Relaxed structures: Fm-3m Ag(111) on R-3 MnTiO3(0001)

3 cells of Ag(111) on 1 of MnTiO3(0001), with [11-2] along [1-210]; the film is strained by +2.3% and +2.3% in the plane and −1.6% along its normal. The learned potential PET-MAD placed the film on the substrate, for up to three pairs of terminations. DFT then relaxed up to 6 Å on each side of the interface, with the rest of the substrate held and the rest of the film rigid, and the same atoms of each slab alone.

The interface (15 Ag, 8 Mn, 24 O and 8 Ti atoms), relaxed in r2SCAN+rVV10:
55
Lattice="5.113 0 0 -2.5565 4.428 0 0 0 43.2" pbc="T T F"
Mn 2.553 4.427 7.497
O 1.883 0.045 7.772
O 4.13 1.609 7.772
O 1.65 2.772 7.774
Ti -0.003 2.952 8.572
Ti 2.553 1.476 9.09
O 0.862 1.614 9.943
O -1.589 2.873 9.942
O 0.726 4.368 9.942
Mn 0 0.001 10.874
Mn 0 2.953 11.445
O 1.557 0.114 12.344
O 4.236 1.292 12.344
O 1.876 3.022 12.344
Ti 2.557 1.476 13.176
Ti 0 0 13.725
O 3.433 0.184 14.558
O 0.999 1.363 14.558
O 3.237 2.881 14.558
Mn 0 2.952 15.457
Mn 2.557 1.476 16.159
O -0.68 1.546 17.058
O 1.557 3.066 17.058
O -0.877 4.244 17.058
Ti 0 0 17.891
Ti 0 2.952 18.44
O 0.68 1.405 19.272
O -1.679 3.136 19.272
O 0.999 4.314 19.272
Mn 2.557 1.475 20.139
Mn 2.557 4.426 20.854
O 1.871 0.049 21.739
O 4.133 1.591 21.739
O 1.667 2.779 21.739
Ti 0.001 2.948 22.65
Ti 2.557 1.472 23.052
O 0.912 1.652 23.923
O -1.578 2.807 23.922
O 0.669 4.386 23.921
Mn 2.557 4.423 24.43
Ag 0.862 1.494 26.608
Ag -1.684 2.93 26.606
Ag 0.83 4.421 26.607
Ag 0.01 0.009 28.855
Ag 2.565 1.485 28.881
Ag 0.01 2.96 28.886
Ag 1.71 0.002 31.174
Ag -0.846 1.478 31.174
Ag 1.71 2.954 31.174
Ag 0.859 1.473 33.49
Ag -1.697 2.949 33.49
Ag 0.859 4.425 33.49
Ag 0.007 0.001 35.807
Ag 2.564 1.477 35.807
Ag 0.007 2.953 35.807

The slab of R-3 MnTiO3(0001) alone (8 Mn, 24 O and 8 Ti atoms), relaxed in r2SCAN+rVV10:
40
Lattice="5.113 0 0 -2.5565 4.428 0 0 0 30.24" pbc="T T F"
Mn 2.553 4.427 6.815
O 1.883 0.045 7.091
O 4.13 1.609 7.091
O 1.65 2.772 7.093
Ti -0.003 2.952 7.891
Ti 2.553 1.476 8.409
O 0.862 1.614 9.262
O -1.589 2.873 9.261
O 0.726 4.368 9.261
Mn 0 0.001 10.193
Mn 0 2.953 10.764
O 1.557 0.114 11.663
O 4.236 1.292 11.663
O 1.876 3.022 11.663
Ti 2.557 1.476 12.495
Ti 0 0 13.044
O 3.433 0.184 13.877
O 0.999 1.363 13.877
O 3.237 2.881 13.877
Mn 0 2.952 14.776
Mn 2.557 1.476 15.478
O -0.68 1.546 16.377
O 1.557 3.066 16.377
O -0.877 4.244 16.377
Ti 0 0 17.21
Ti 0 2.952 17.759
O 0.68 1.405 18.591
O -1.679 3.136 18.591
O 0.999 4.314 18.591
Mn 2.557 1.476 19.475
Mn 0 0 20.169
O 1.862 0.053 21.08
O 4.136 1.586 21.08
O 1.671 2.789 21.08
Ti 0 2.952 21.982
Ti 2.557 1.476 22.417
O 0.913 1.664 23.268
O -1.572 2.806 23.268
O 0.659 4.387 23.268
Mn 0 0 23.628

The strained slab of Fm-3m Ag(111) alone (15 Ag atoms), relaxed in r2SCAN+rVV10:
15
Lattice="5.113 0 0 -2.5565 4.428 0 0 0 22.4" pbc="T T F"
Ag 3.408 0.005 6.575
Ag 0.847 1.482 6.577
Ag -1.706 2.962 6.579
Ag 0.001 0.008 8.888
Ag 2.557 1.483 8.887
Ag 0.001 2.96 8.891
Ag 1.707 0.007 11.192
Ag -0.849 1.483 11.192
Ag 1.707 2.959 11.192
Ag 3.412 0.002 13.508
Ag 0.856 1.478 13.508
Ag -1.701 2.954 13.508
Ag 0.004 0.006 15.825
Ag 2.56 1.482 15.825
Ag 0.004 2.958 15.825
